Relaxed point defects in RbAlTe2 (C2/c)

Each is one defect in a periodic cell, named by the atoms that it adds and removes. Nearby atoms may have rearranged, and its site needn't be the most stable one. Unless it was free, the lattice is the bulk crystal's, which may come from another functional.

One Te vacancy (Al16Rb16Te31, charge +2), relaxed in r2SCAN+rVV10:
63
Lattice="0 -11.8649 0 -11.8651 0 0.0013 2.958 0 -16.7988" pbc="T T T"
Te -6.684 -6.718 -15.56
Te -3.711 -3.665 -15.621
Te -0.496 -1.027 -15.609
Te 2.684 -10.087 -15.508
Rb -3.947 -9.432 -15.107
Rb 2.297 -3.866 -15.099
Rb -6.406 -0.915 -15.064
Rb -0.956 -6.387 -15.036
Al 0.48 -10.83 -14.496
Al -5.229 -5.116 -14.036
Al -2.249 -2.222 -13.972
Al -8.121 -8.214 -13.937
Te -0.94 -9.586 -12.834
Te -3.723 -6.693 -12.612
Te 2.208 -6.639 -12.596
Te -0.569 -3.653 -12.569
Te -6.859 -3.619 -12.634
Te -3.716 -0.547 -12.597
Te -6.494 -9.624 -12.403
Al 0.676 -8.217 -11.257
Al -2.216 -5.133 -11.165
Al -5.172 -2.219 -11.216
Al -7.908 -10.832 -10.708
Rb -6.486 -6.402 -10.197
Rb -1 -0.927 -10.162
Rb -3.505 -9.45 -10.119
Rb -9.712 -3.839 -10.118
Te -10.1 -10.069 -9.68
Te -0.787 -6.751 -9.633
Te -3.722 -3.675 -9.568
Te -6.914 -1.013 -9.577
Te -5.341 -8.25 -7.269
Te -2.251 -11.141 -7.214
Te -8.182 -5.223 -7.174
Te 0.774 -2.175 -7.247
Rb 0.856 -8.089 -6.595
Rb -2.198 -5.144 -6.506
Rb -5.185 -2.222 -6.548
Rb -8.162 -11.093 -6.44
Al -3.763 -9.63 -5.668
Al -6.683 -6.718 -5.595
Al -9.662 -3.673 -5.627
Al -0.72 -0.734 -5.628
Te -2.113 -8.151 -4.31
Te -5.178 -11.243 -4.203
Te 0.726 -10.97 -4.201
Te -11.111 -5.279 -4.188
Te -5.204 -5.109 -4.187
Te -8.055 -2.226 -4.188
Te -2.333 -2.201 -4.208
Te -8.262 -8.123 -4.077
Al -6.61 -9.632 -2.752
Al -3.696 -6.725 -2.813
Al -0.722 -3.664 -2.783
Al -9.67 -0.733 -2.789
Rb -2.216 -11.099 -1.939
Rb -8.195 -5.142 -1.861
Rb -11.232 -8.098 -1.805
Rb -5.202 -2.203 -1.844
Te -8.137 -11.131 -1.211
Te -2.208 -5.213 -1.241
Te -11.172 -2.153 -1.16
Te -5.012 -8.285 -1.145

One Te vacancy (Al16Rb16Te31, charge -2), loosely relaxed in r2SCAN+rVV10:
63
Lattice="0 -11.8649 0 -11.8651 0 0.0013 2.958 0 -16.7988" pbc="T T T"
Te 1.72 -9.241 -15.85
Te -3.645 -3.889 -15.559
Te -0.909 -0.662 -15.566
Te -6.544 -7.053 -15.42
Rb -6.413 -1.05 -15.023
Rb 1.976 -3.393 -14.943
Rb -3.803 -9.653 -14.805
Rb -0.836 -6.605 -14.845
Al 0.755 -10.942 -14.11
Al -5.171 -5.375 -13.952
Al -2.304 -2.232 -13.965
Al -8.465 -8.413 -13.83
Te -9.293 -0.458 -12.891
Te 2.127 -6.324 -12.711
Te -6.753 -3.782 -12.634
Te -0.825 -9.551 -12.51
Te -0.665 -3.591 -12.485
Te -3.815 -0.671 -12.549
Te -3.682 -6.87 -12.399
Al -7.621 -10.233 -12.05
Al 0.884 -8.031 -11.184
Al -2.205 -5.168 -11.052
Al -5.274 -2.29 -11.033
Rb -6.81 -6.764 -10.408
Rb -0.309 -0.454 -10.351
Rb -9.487 -3.475 -10.279
Rb -4.335 -10.072 -10.113
Te -9.304 -9.477 -9.814
Te -0.581 -6.529 -9.529
Te -3.713 -3.743 -9.494
Te -6.818 -1.01 -9.459
Te -2.158 -11.083 -7.238
Te -5.1 -8.05 -7.241
Te -8.159 -5.232 -7.205
Te 0.723 -2.258 -7.247
Rb 0.844 -8.235 -6.761
Rb -8.215 -11.199 -6.653
Rb -5.267 -2.367 -6.597
Rb -2.268 -5.274 -6.519
Al -3.692 -9.616 -5.655
Al -6.66 -6.701 -5.611
Al -9.663 -3.734 -5.642
Al -0.745 -0.78 -5.646
Te -5.194 -11.257 -4.28
Te 0.722 -11.043 -4.198
Te -8.264 -8.206 -4.216
Te -2.091 -8.208 -4.151
Te -11.118 -5.346 -4.195
Te -8.075 -2.301 -4.15
Te -2.365 -2.251 -4.221
Te -5.243 -5.139 -4.073
Al -6.649 -9.676 -2.79
Al -0.759 -3.738 -2.794
Al -9.676 -0.786 -2.769
Al -3.715 -6.758 -2.706
Rb -2.284 -11.203 -1.86
Rb -11.061 -8.185 -1.721
Rb -8.216 -5.337 -1.718
Rb -5.221 -2.224 -1.737
Te -8.149 -11.171 -1.201
Te -2.215 -5.214 -1.166
Te -11.177 -2.247 -1.177
Te -5.19 -8.262 -1.132

One Te vacancy (Al16Rb16Te31, charge +1, atomic moments summing to 0.3 μB), relaxed in r2SCAN+rVV10:
63
Lattice="0 -11.8649 0 -11.8651 0 0.0013 2.958 0 -16.7988" pbc="T T T"
Te 2.615 -9.935 -15.584
Te -6.639 -6.683 -15.621
Te -3.599 -3.657 -15.599
Te -0.28 -1.005 -15.381
Rb -3.904 -9.482 -15.061
Rb 2.264 -3.864 -15.07
Rb -0.857 -6.502 -14.966
Rb -6.498 -0.802 -15.007
Al -5.172 -5.122 -14.08
Al -8.08 -8.188 -13.996
Al 0.994 -11.086 -13.921
Al -2.148 -2.216 -13.92
Te -0.837 -9.654 -12.794
Te -6.847 -3.666 -12.717
Te -3.729 -6.725 -12.607
Te 2.203 -6.64 -12.611
Te -3.71 -0.579 -12.587
Te -0.582 -3.703 -12.462
Te -6.573 -9.662 -12.445
Al -8.403 -11.077 -11.294
Al 0.642 -8.192 -11.212
Al -5.268 -2.208 -11.245
Al -2.283 -5.141 -11.106
Rb -6.619 -6.546 -10.261
Rb -3.555 -9.497 -10.169
Rb -0.855 -0.771 -10.232
Rb -9.664 -3.823 -10.147
Te -7.117 -0.96 -9.791
Te -9.996 -9.897 -9.62
Te -0.837 -6.736 -9.581
Te -3.845 -3.68 -9.573
Te -5.292 -8.206 -7.259
Te 0.685 -2.25 -7.26
Te -2.294 -11.18 -7.208
Te -8.189 -5.228 -7.186
Rb 0.831 -8.071 -6.59
Rb -5.236 -2.161 -6.633
Rb -8.125 -11.046 -6.547
Rb -2.212 -5.105 -6.51
Al -3.756 -9.627 -5.661
Al -6.67 -6.695 -5.6
Al -9.674 -3.677 -5.644
Al -0.745 -0.757 -5.626
Te -2.116 -8.148 -4.292
Te -5.178 -11.233 -4.194
Te 0.726 -10.987 -4.228
Te -11.112 -5.271 -4.177
Te -5.205 -5.075 -4.187
Te -8.056 -2.204 -4.238
Te -2.351 -2.185 -4.156
Te -8.259 -8.11 -4.099
Al -6.622 -9.62 -2.757
Al -3.706 -6.705 -2.812
Al -0.727 -3.667 -2.764
Al -9.662 -0.736 -2.805
Rb -8.176 -5.092 -1.855
Rb -2.233 -11.07 -1.826
Rb -11.198 -8.101 -1.807
Rb -5.157 -2.14 -1.761
Te -8.118 -11.151 -1.22
Te -5.064 -8.233 -1.156
Te -2.205 -5.223 -1.224
Te -11.121 -2.187 -1.166

One Te vacancy (Al16Rb16Te31, charge -1, atomic moments summing to 0.4 μB), loosely relaxed in r2SCAN+rVV10:
63
Lattice="0 -11.8649 0 -11.8651 0 0.0013 2.958 0 -16.7988" pbc="T T T"
Te 1.907 -9.385 -15.72
Te -3.674 -3.914 -15.579
Te -0.87 -0.7 -15.575
Te -6.494 -7.179 -15.347
Rb 2.002 -3.479 -14.965
Rb -6.484 -0.985 -15.025
Rb -3.646 -9.687 -14.921
Rb -0.755 -6.66 -14.863
Al 0.712 -11.009 -14.063
Al -2.307 -2.27 -14.015
Al -5.176 -5.386 -13.941
Al -8.328 -8.491 -13.739
Te -9.414 -0.581 -12.783
Te 2.216 -6.432 -12.676
Te -6.767 -3.76 -12.664
Te -3.788 -0.663 -12.611
Te -0.846 -9.572 -12.482
Te -0.684 -3.635 -12.514
Te -3.676 -6.881 -12.412
Al -7.901 -10.389 -11.844
Al 0.839 -8.031 -11.156
Al -2.237 -5.164 -11.057
Al -5.264 -2.244 -11.111
Rb -6.75 -6.676 -10.3
Rb -9.51 -3.5 -10.26
Rb -0.483 -0.555 -10.314
Rb -4.126 -9.927 -10.199
Te -9.377 -9.465 -9.717
Te -6.775 -0.724 -9.687
Te -0.584 -6.494 -9.526
Te -3.768 -3.718 -9.517
Te -5.106 -8.068 -7.253
Te -2.17 -11.079 -7.239
Te -8.156 -5.196 -7.208
Te 0.732 -2.241 -7.25
Rb 0.765 -8.219 -6.689
Rb -5.307 -2.236 -6.687
Rb -8.218 -11.201 -6.626
Rb -2.294 -5.241 -6.517
Al -3.694 -9.61 -5.649
Al -6.653 -6.689 -5.631
Al -9.669 -3.719 -5.633
Al -0.741 -0.768 -5.648
Te -5.188 -11.245 -4.265
Te 0.719 -11.037 -4.188
Te -8.263 -8.19 -4.233
Te 0.74 -5.335 -4.199
Te -8.067 -2.286 -4.158
Te -2.366 -2.236 -4.232
Te -2.095 -8.198 -4.149
Te -5.233 -5.103 -4.126
Al -6.648 -9.655 -2.799
Al -0.762 -3.724 -2.802
Al -9.668 -0.78 -2.768
Al -3.721 -6.72 -2.741
Rb -2.254 -11.187 -1.859
Rb -8.216 -5.326 -1.759
Rb -5.22 -2.236 -1.762
Rb -11.059 -8.191 -1.714
Te -8.144 -11.152 -1.207
Te -5.193 -8.212 -1.156
Te -2.23 -5.195 -1.177
Te -11.165 -2.251 -1.18

One Rb vacancy (Al16Rb15Te32, charge -1), relaxed in r2SCAN+rVV10:
63
Lattice="0 -11.8649 0 -11.8651 0 0.0013 2.958 0 -16.7988" pbc="T T T"
Te 2.215 -9.629 -15.635
Te -6.868 -6.478 -15.581
Te -3.708 -3.715 -15.64
Te -0.554 -0.93 -15.573
Rb 2.213 -3.717 -14.979
Rb -0.859 -6.795 -14.939
Rb -6.536 -0.6 -14.949
Al 0.777 -11.127 -14.016
Al -8.203 -8.138 -14.018
Al -5.203 -5.151 -14.019
Al -2.216 -2.269 -14.019
Te -0.875 -9.679 -12.617
Te -6.547 -9.593 -12.632
Te -3.751 -6.806 -12.628
Te 2.151 -6.581 -12.569
Te -0.647 -3.777 -12.578
Te -6.761 -3.633 -12.577
Te -9.566 -0.828 -12.586
Te -3.66 -0.61 -12.623
Al -8.131 -11.046 -11.17
Al 0.717 -8.231 -11.155
Al -2.299 -5.216 -11.171
Al -5.108 -2.201 -11.163
Rb -3.716 -9.645 -10.27
Rb -6.687 -6.655 -10.317
Rb -0.723 -0.756 -10.319
Rb -9.637 -3.697 -10.227
Te -0.822 -6.744 -9.589
Te -6.594 -0.658 -9.597
Te -9.635 -9.643 -9.521
Te -3.705 -3.717 -9.523
Te -5.183 -8.14 -7.288
Te 0.71 -2.256 -7.26
Te -2.234 -11.15 -7.236
Te -8.174 -5.203 -7.233
Rb 0.738 -8.146 -6.607
Rb -5.186 -2.216 -6.608
Rb -8.161 -11.137 -6.525
Rb -2.211 -5.189 -6.506
Al -3.717 -9.619 -5.673
Al -6.651 -6.684 -5.661
Al -9.666 -3.709 -5.645
Al -0.744 -0.771 -5.643
Te -5.172 -11.227 -4.233
Te 0.716 -11.025 -4.215
Te -8.26 -8.151 -4.234
Te -2.117 -8.174 -4.211
Te -11.103 -5.302 -4.168
Te -5.203 -5.081 -4.205
Te -8.059 -2.251 -4.213
Te -2.336 -2.216 -4.17
Al -6.655 -9.627 -2.795
Al -3.748 -6.717 -2.773
Al -9.64 -0.741 -2.779
Al -0.72 -3.69 -2.739
Rb -2.273 -11.093 -1.84
Rb -11.059 -8.192 -1.766
Rb -8.117 -5.248 -1.835
Rb -5.237 -2.146 -1.764
Te -8.141 -11.112 -1.223
Te -5.21 -8.181 -1.171
Te -2.238 -5.213 -1.202
Te -11.104 -2.202 -1.154

One Al vacancy (Al15Rb16Te32, charge -3), relaxed in r2SCAN+rVV10:
63
Lattice="0 -11.8649 0 -11.8651 0 0.0013 2.958 0 -16.7988" pbc="T T T"
Te 2.191 -9.621 -15.655
Te -6.749 -6.603 -15.586
Te -3.724 -3.715 -15.648
Te -0.704 -0.797 -15.586
Rb -3.725 -9.673 -15.16
Rb -0.717 -6.637 -14.998
Rb 2.181 -3.77 -15.016
Rb -6.705 -0.795 -15.003
Al 0.751 -11.099 -14.036
Al -8.202 -8.17 -14.042
Al -5.181 -5.169 -14.022
Al -2.26 -2.255 -14.037
Te -6.574 -9.653 -12.64
Te -0.871 -9.636 -12.599
Te -3.709 -6.792 -12.597
Te 2.194 -6.58 -12.578
Te -6.782 -3.697 -12.569
Te -0.66 -3.727 -12.589
Te -9.628 -0.843 -12.603
Te -3.733 -0.635 -12.617
Al -8.167 -11.096 -11.167
Al 0.738 -8.192 -11.139
Al -2.261 -5.187 -11.139
Al -5.176 -2.226 -11.138
Rb -0.739 -0.752 -10.262
Rb -3.762 -9.702 -10.16
Rb -6.712 -6.703 -10.238
Rb -9.669 -3.701 -10.169
Te -0.747 -6.675 -9.568
Te -6.662 -0.7 -9.575
Te -9.629 -9.646 -9.533
Te -3.694 -3.682 -9.524
Te -1.98 -10.939 -7.275
Te -4.916 -7.873 -7.346
Te -7.979 -4.958 -7.275
Te 0.689 -2.274 -7.236
Rb 0.703 -8.219 -6.516
Rb -5.271 -2.278 -6.513
Rb -8.243 -11.211 -6.366
Rb -2.213 -5.18 -6.411
Al -3.716 -9.602 -5.685
Al -6.636 -6.684 -5.673
Al -9.649 -3.737 -5.631
Al -0.769 -0.748 -5.628
Te -5.228 -11.19 -4.488
Te -8.221 -8.204 -4.483
Te -2.107 -8.135 -4.174
Te -11.069 -5.342 -4.157
Te -5.16 -5.075 -4.169
Te -2.391 -2.174 -4.182
Te 0.678 -11.113 -4.101
Te -8.158 -2.299 -4.084
Al -0.743 -3.696 -2.817
Al -3.784 -6.758 -2.669
Al -9.689 -0.783 -2.567
Rb -2.618 -10.876 -1.938
Rb -10.752 -8.397 -1.866
Rb -7.895 -5.594 -1.928
Rb -5.432 -1.853 -1.874
Te -2.205 -5.182 -1.238
Te -8.216 -11.188 -1.122
Te -5.165 -8.132 -1.059
Te -11.248 -2.282 -1.099

One Al vacancy (Al15Rb16Te32, charge -2, atomic moments summing to 0.5 μB), relaxed in r2SCAN+rVV10:
63
Lattice="0 -11.8649 0 -11.8651 0 0.0013 2.958 0 -16.7988" pbc="T T T"
Te 2.183 -9.634 -15.675
Te -3.72 -3.732 -15.661
Te -6.749 -6.603 -15.573
Te -0.684 -0.816 -15.571
Rb -3.722 -9.657 -15.155
Rb -0.752 -6.65 -14.986
Rb 2.184 -3.743 -15.011
Rb -6.699 -0.781 -15.005
Al -8.216 -8.182 -14.058
Al 0.757 -11.101 -14.031
Al -5.177 -5.167 -14.016
Al -2.261 -2.272 -14.042
Te -0.873 -9.656 -12.586
Te -6.58 -9.645 -12.645
Te -3.731 -6.79 -12.567
Te 2.2 -6.581 -12.591
Te -6.786 -3.71 -12.558
Te -0.669 -3.721 -12.565
Te 2.214 -0.846 -12.572
Te -3.727 -0.641 -12.63
Al -8.164 -11.096 -11.175
Al 0.725 -8.177 -11.156
Al -5.169 -2.231 -11.152
Al -2.265 -5.191 -11.119
Rb -6.745 -6.712 -10.284
Rb -0.779 -0.761 -10.265
Rb -3.761 -9.724 -10.203
Rb -9.67 -3.738 -10.171
Te -9.615 -9.612 -9.562
Te -0.74 -6.679 -9.554
Te -6.639 -0.689 -9.589
Te -3.697 -3.668 -9.521
Te -4.803 -7.764 -7.428
Te -2.138 -11.055 -7.24
Te -8.09 -5.116 -7.229
Te 0.655 -2.306 -7.197
Rb -8.473 -11.452 -6.543
Rb 0.851 -8.153 -6.487
Rb -5.222 -2.128 -6.489
Rb -2.175 -5.151 -6.421
Al -3.715 -9.49 -5.734
Al -6.52 -6.687 -5.724
Al -9.652 -3.749 -5.594
Al -0.782 -0.745 -5.597
Te -5.49 -10.874 -4.507
Te -7.896 -8.465 -4.499
Te -2.092 -8.118 -4.19
Te -5.148 -5.066 -4.181
Te 0.686 -11.086 -4.119
Te -11.08 -5.343 -4.119
Te -8.137 -2.287 -4.099
Te -2.386 -2.183 -4.147
Al -3.763 -6.741 -2.659
Al -0.753 -3.703 -2.735
Al -9.679 -0.767 -2.581
Rb -2.635 -10.851 -1.92
Rb -7.863 -5.623 -1.909
Rb -10.717 -8.426 -1.832
Rb -5.452 -1.828 -1.838
Te -2.215 -5.18 -1.186
Te -8.205 -11.174 -1.14
Te -5.148 -8.136 -1.077
Te -11.237 -2.25 -1.096

One interstitial Te atom (Al16Rb16Te33, charge -2), loosely relaxed in r2SCAN+rVV10:
65
Lattice="0 -11.8649 0 -11.8651 0 0.0013 2.958 0 -16.7988" pbc="T T T"
Te -1.229 -10.208 -16.365
Te 2.528 -9.705 -15.593
Te -3.43 -4.015 -15.638
Te -6.683 -6.69 -15.514
Te -0.02 -1.774 -15.534
Rb -4.17 -9.373 -14.97
Rb -0.679 -6.881 -14.959
Rb 2.481 -4.133 -14.929
Rb -6.774 -0.576 -14.873
Al 0.424 -11.094 -14.545
Al -5.078 -5.223 -14.025
Al -1.967 -2.551 -14.011
Al -8.096 -8.25 -13.867
Te -3.527 -0.768 -12.803
Te -6.655 -3.631 -12.705
Te 2.161 -0.767 -12.703
Te -0.829 -9.705 -12.584
Te -3.707 -6.832 -12.512
Te -9.603 -6.699 -12.376
Te -6.535 -9.652 -12.313
Te -0.556 -3.95 -12.324
Al -5.029 -2.23 -11.233
Al -8.262 -11.212 -11.133
Al 0.726 -8.363 -11.052
Al -2.259 -5.312 -10.983
Rb -0.658 -0.714 -10.351
Rb -6.588 -6.543 -10.252
Rb -9.407 -3.448 -10.279
Rb -3.617 -9.731 -10.236
Te -6.583 -0.791 -9.632
Te -0.906 -6.968 -9.458
Te -3.795 -3.775 -9.483
Te -9.707 -9.828 -9.397
Te -5.227 -8.154 -7.293
Te -8.253 -5.146 -7.283
Te 0.573 -2.317 -7.304
Te -2.35 -11.155 -7.182
Rb 0.678 -8.12 -6.556
Rb -5.09 -1.988 -6.575
Rb -7.957 -10.984 -6.53
Rb -2.165 -5.132 -6.511
Al -6.68 -6.593 -5.721
Al -9.69 -3.626 -5.681
Al -0.805 -0.791 -5.661
Al -3.774 -9.56 -5.606
Te 0.712 -10.994 -4.357
Te -5.205 -4.901 -4.416
Te -8.354 -8.036 -4.345
Te -8.06 -2.098 -4.314
Te -11.123 -5.221 -4.195
Te -2.231 -8.111 -4.11
Te -2.381 -2.175 -4.113
Te -5.205 -11.054 -4.036
Al -9.693 -0.673 -2.852
Al -6.756 -9.368 -2.761
Al -3.873 -6.505 -2.828
Al -0.744 -3.655 -2.731
Rb -8.249 -4.887 -1.932
Rb -1.844 -11.343 -1.812
Rb -11.163 -8.059 -1.801
Te -8.387 -10.877 -1.276
Te -5.796 -7.418 -1.323
Te -2.204 -5.221 -1.223
Te -11.057 -2.185 -1.168
Rb -5.499 -1.388 -1.22

One interstitial Te atom (Al16Rb16Te33, charge -1, atomic moments summing to 0.6 μB), relaxed in r2SCAN+rVV10:
65
Lattice="0 -11.8649 0 -11.8651 0 0.0013 2.958 0 -16.7988" pbc="T T T"
Te -1.35 -10.557 -16.385
Te 2.34 -9.527 -15.591
Te -3.466 -4.006 -15.634
Te -6.722 -6.649 -15.517
Te -0.154 -1.629 -15.531
Rb -4.193 -9.327 -14.956
Rb -0.637 -6.872 -14.925
Rb 2.419 -4.014 -14.945
Rb -6.787 -0.542 -14.916
Al 0.489 -11.04 -14.394
Al -5.116 -5.198 -14.016
Al -2.083 -2.501 -13.995
Al -8.149 -8.166 -13.864
Te -3.6 -0.704 -12.806
Te 2.15 -0.725 -12.758
Te -6.693 -3.611 -12.693
Te -0.887 -9.664 -12.588
Te -3.719 -6.791 -12.512
Te -6.591 -9.62 -12.364
Te -0.571 -3.899 -12.397
Te -9.627 -6.63 -12.342
Al -5.07 -2.195 -11.233
Al -8.287 -11.172 -11.145
Al 0.696 -8.311 -11.054
Al -2.25 -5.264 -11.011
Rb -0.715 -0.719 -10.354
Rb -9.435 -3.439 -10.254
Rb -3.681 -9.703 -10.21
Rb -6.577 -6.503 -10.229
Te -6.638 -0.766 -9.643
Te -0.919 -6.92 -9.465
Te -3.75 -3.697 -9.512
Te -9.789 -9.854 -9.43
Te -5.202 -8.119 -7.251
Te 0.58 -2.342 -7.311
Te -2.317 -11.151 -7.208
Te -8.242 -5.195 -7.246
Rb 0.79 -8.048 -6.569
Rb -5.114 -2.046 -6.583
Rb -7.947 -10.957 -6.531
Rb -2.195 -5.143 -6.494
Al -6.664 -6.602 -5.655
Al -9.696 -3.651 -5.678
Al -0.77 -0.781 -5.682
Al -3.725 -9.566 -5.621
Te -11.087 -10.991 -4.39
Te -5.206 -4.929 -4.293
Te -8.059 -2.145 -4.311
Te -8.29 -8.057 -4.229
Te -11.111 -5.233 -4.164
Te -5.141 -11.095 -4.072
Te -2.162 -8.128 -4.127
Te -2.357 -2.18 -4.147
Al -9.666 -0.688 -2.86
Al -3.781 -6.544 -2.809
Al -6.686 -9.476 -2.739
Al -0.734 -3.646 -2.735
Rb -1.81 -11.297 -1.882
Rb -8.181 -5.037 -1.894
Rb -11.124 -8.08 -1.806
Rb -5.394 -1.776 -1.557
Te -8.263 -11.008 -1.25
Te -5.553 -7.66 -1.221
Te -2.21 -5.176 -1.19
Te -11.065 -2.167 -1.174

One interstitial Rb atom (Al16Rb17Te32, charge +1), relaxed in r2SCAN+rVV10:
65
Lattice="0 -11.8649 0 -11.8651 0 0.0013 2.958 0 -16.7988" pbc="T T T"
Te 2.595 -9.955 -15.614
Te -6.671 -6.673 -15.591
Te -3.773 -3.656 -15.625
Te -0.634 -0.896 -15.582
Rb -4.011 -9.492 -14.959
Rb 2.249 -3.725 -14.99
Rb -1.003 -6.298 -14.922
Rb -6.623 -0.799 -14.878
Al 0.867 -11.203 -14.026
Al -8.112 -8.207 -13.998
Al -5.21 -5.151 -14.004
Al -2.291 -2.231 -13.986
Te -0.847 -9.584 -12.913
Te 2.148 -6.607 -12.734
Te -3.733 -6.738 -12.56
Te -6.805 -3.703 -12.552
Te -3.726 -0.584 -12.575
Te -0.672 -3.651 -12.525
Te -9.615 -0.934 -12.533
Te -6.586 -9.628 -12.439
Al 0.694 -8.208 -11.289
Al -8.222 -11.136 -11.098
Al -2.283 -5.131 -11.112
Al -5.182 -2.224 -11.141
Rb -0.743 -0.628 -10.278
Rb -3.602 -9.599 -10.18
Rb -6.667 -6.647 -10.237
Rb -9.722 -3.859 -10.204
Te -0.774 -6.732 -9.66
Te -9.818 -9.698 -9.587
Te -6.694 -0.756 -9.559
Te -3.747 -3.69 -9.492
Te -8.133 -5.189 -7.278
Te 0.807 -2.165 -7.316
Te -5.128 -8.236 -7.153
Te -2.247 -11.089 -7.08
Rb -8.108 -11.082 -6.56
Rb 0.561 -8.283 -6.609
Rb -2.302 -5.354 -6.554
Rb -5.043 -1.981 -6.578
Al -6.668 -6.684 -5.692
Al -9.626 -3.682 -5.717
Al -0.675 -0.797 -5.659
Al -3.705 -9.628 -5.424
Te 0.74 -5.368 -4.377
Te -8.33 -8.165 -4.348
Te -5.226 -4.988 -4.347
Te -2.252 -2.342 -4.264
Te -7.971 -2.189 -4.332
Te -11.084 -11.071 -4.186
Te -5.074 -11.126 -3.774
Te -2.209 -8.182 -3.838
Al -0.649 -3.824 -2.828
Al -9.546 -0.805 -2.807
Al -6.804 -9.474 -2.711
Al -3.907 -6.516 -2.734
Rb -8.298 -5.059 -2.017
Rb -10.995 -8.162 -1.798
Rb -5.173 -2.321 -1.796
Rb -1.47 -0.155 -1.676
Te -8.231 -11.073 -1.158
Te -5.857 -7.498 -1.162
Te -2.27 -5.129 -1.18
Te -10.837 -2.514 -1.214
Rb -3.411 -9.625 -0.54

One interstitial Al atom (Al17Rb16Te32, charge +3), relaxed in r2SCAN+rVV10:
65
Lattice="0 -11.8649 0 -11.8651 0 0.0013 2.958 0 -16.7988" pbc="T T T"
Al -0.549 -9.732 -15.806
Te 2.143 -9.765 -15.705
Te -3.969 -3.456 -15.656
Te -0.764 -0.581 -15.709
Te -6.842 -6.51 -15.618
Rb -1.207 -5.924 -15.176
Rb -4.372 -9.285 -15.103
Rb 2.389 -3.715 -15.069
Rb -6.691 -0.828 -14.924
Al -8.347 -7.99 -14.05
Al -5.293 -5.056 -14.003
Al -2.494 -2.043 -14.014
Al 0.865 -11.325 -13.888
Te -0.976 -9.546 -13.097
Te 1.91 -6.435 -12.81
Te -3.738 -6.678 -12.684
Te -0.735 -3.463 -12.725
Te -6.836 -9.53 -12.63
Te -3.857 -0.383 -12.613
Te -9.584 -1.035 -12.53
Te -6.841 -3.658 -12.449
Al 0.575 -8.086 -11.363
Al -2.308 -5.009 -11.274
Al -8.299 -11.083 -11.138
Al -5.208 -2.093 -11.132
Rb -6.586 -6.608 -10.224
Rb -0.867 -0.831 -10.207
Rb -3.705 -9.544 -10.136
Rb -9.795 -3.988 -10.099
Te -10.107 -9.777 -9.76
Te -0.908 -6.665 -9.756
Te -3.65 -3.545 -9.583
Te -6.657 -0.535 -9.573
Te 0.946 -2.172 -7.308
Te -2.113 -11.13 -7.2
Te -5.167 -8.215 -7.121
Te -8.004 -5.335 -7.09
Rb 0.905 -8.136 -6.659
Rb -5.227 -2.374 -6.61
Rb -8.005 -11.039 -6.468
Rb -2.337 -5.391 -6.522
Al -9.564 -3.723 -5.687
Al -0.588 -0.812 -5.683
Al -3.63 -9.713 -5.609
Al -6.564 -6.793 -5.424
Te -2.242 -2.367 -4.364
Te -10.947 -11.048 -4.269
Te -11.051 -5.356 -4.316
Te -7.936 -2.298 -4.244
Te -4.994 -11.362 -4.127
Te -1.982 -8.333 -4.138
Te -5.139 -5.259 -3.86
Te -8.073 -8.205 -3.818
Al -0.63 -3.761 -2.87
Al -9.533 -0.825 -2.829
Al -6.516 -9.91 -2.66
Al -3.438 -6.805 -2.686
Rb -1.877 -11.481 -2.072
Rb -11.069 -8.157 -1.84
Rb -8.375 -4.991 -1.849
Rb -5.1 -2.307 -1.844
Te -1.935 -5.33 -1.164
Te -11.081 -2.242 -1.243
Te -7.943 -11.432 -1.112
Te -4.866 -8.446 -0.882

One interstitial Al atom (Al17Rb16Te32, charge +2, atomic moments summing to 0.5 μB), relaxed in r2SCAN+rVV10:
65
Lattice="0 -11.8649 0 -11.8651 0 0.0013 2.958 0 -16.7988" pbc="T T T"
Al -0.629 -9.623 -15.655
Te -3.912 -3.536 -15.661
Te 2.162 -9.804 -15.639
Te -6.807 -6.568 -15.608
Te -0.736 -0.588 -15.63
Rb -1.167 -6.064 -15.153
Rb -4.23 -9.321 -15.103
Rb 2.356 -3.771 -15.052
Rb -6.663 -0.843 -14.95
Al -8.309 -8.067 -14.037
Al -5.254 -5.113 -13.996
Al -2.429 -2.094 -14.035
Al 0.888 -11.331 -13.81
Te 1.955 -6.523 -12.758
Te -0.871 -9.701 -12.71
Te -0.702 -3.527 -12.714
Te -6.747 -9.585 -12.642
Te -3.706 -6.718 -12.636
Te -3.837 -0.463 -12.639
Te -6.809 -3.702 -12.463
Te -9.53 -1.037 -12.459
Al 0.674 -8.153 -11.206
Al -2.25 -5.064 -11.235
Al -8.198 -11.099 -11.099
Al -5.18 -2.147 -11.138
Rb -6.672 -6.675 -10.261
Rb -3.727 -9.599 -10.169
Rb -0.821 -0.795 -10.232
Rb -9.824 -3.97 -10.115
Te -0.827 -6.651 -9.664
Te -9.805 -9.687 -9.597
Te -3.617 -3.577 -9.578
Te -6.567 -0.572 -9.543
Te 0.937 -2.126 -7.292
Te -2.106 -11.087 -7.233
Te -5.163 -8.164 -7.193
Te -8.055 -5.249 -7.169
Rb 0.831 -8.14 -6.623
Rb -5.237 -2.357 -6.624
Rb -8.104 -11.105 -6.511
Rb -2.323 -5.334 -6.54
Al -3.658 -9.673 -5.659
Al -9.583 -3.695 -5.68
Al -0.623 -0.767 -5.687
Al -6.613 -6.741 -5.541
Te -2.264 -2.311 -4.36
Te -11.084 -5.317 -4.309
Te -5.084 -11.331 -4.248
Te -11.021 -11.033 -4.221
Te -2.027 -8.259 -4.203
Te -7.977 -2.274 -4.209
Te -8.169 -8.186 -4.027
Te -5.179 -5.18 -4.021
Al -0.671 -3.726 -2.865
Al -6.569 -9.806 -2.783
Al -3.564 -6.768 -2.767
Al -9.582 -0.802 -2.801
Rb -2.014 -11.372 -2.053
Rb -8.317 -5.074 -1.87
Rb -11.115 -8.134 -1.82
Rb -5.107 -2.26 -1.839
Te -8.007 -11.302 -1.177
Te -2.074 -5.26 -1.223
Te -11.123 -2.233 -1.223
Te -4.936 -8.417 -1.111
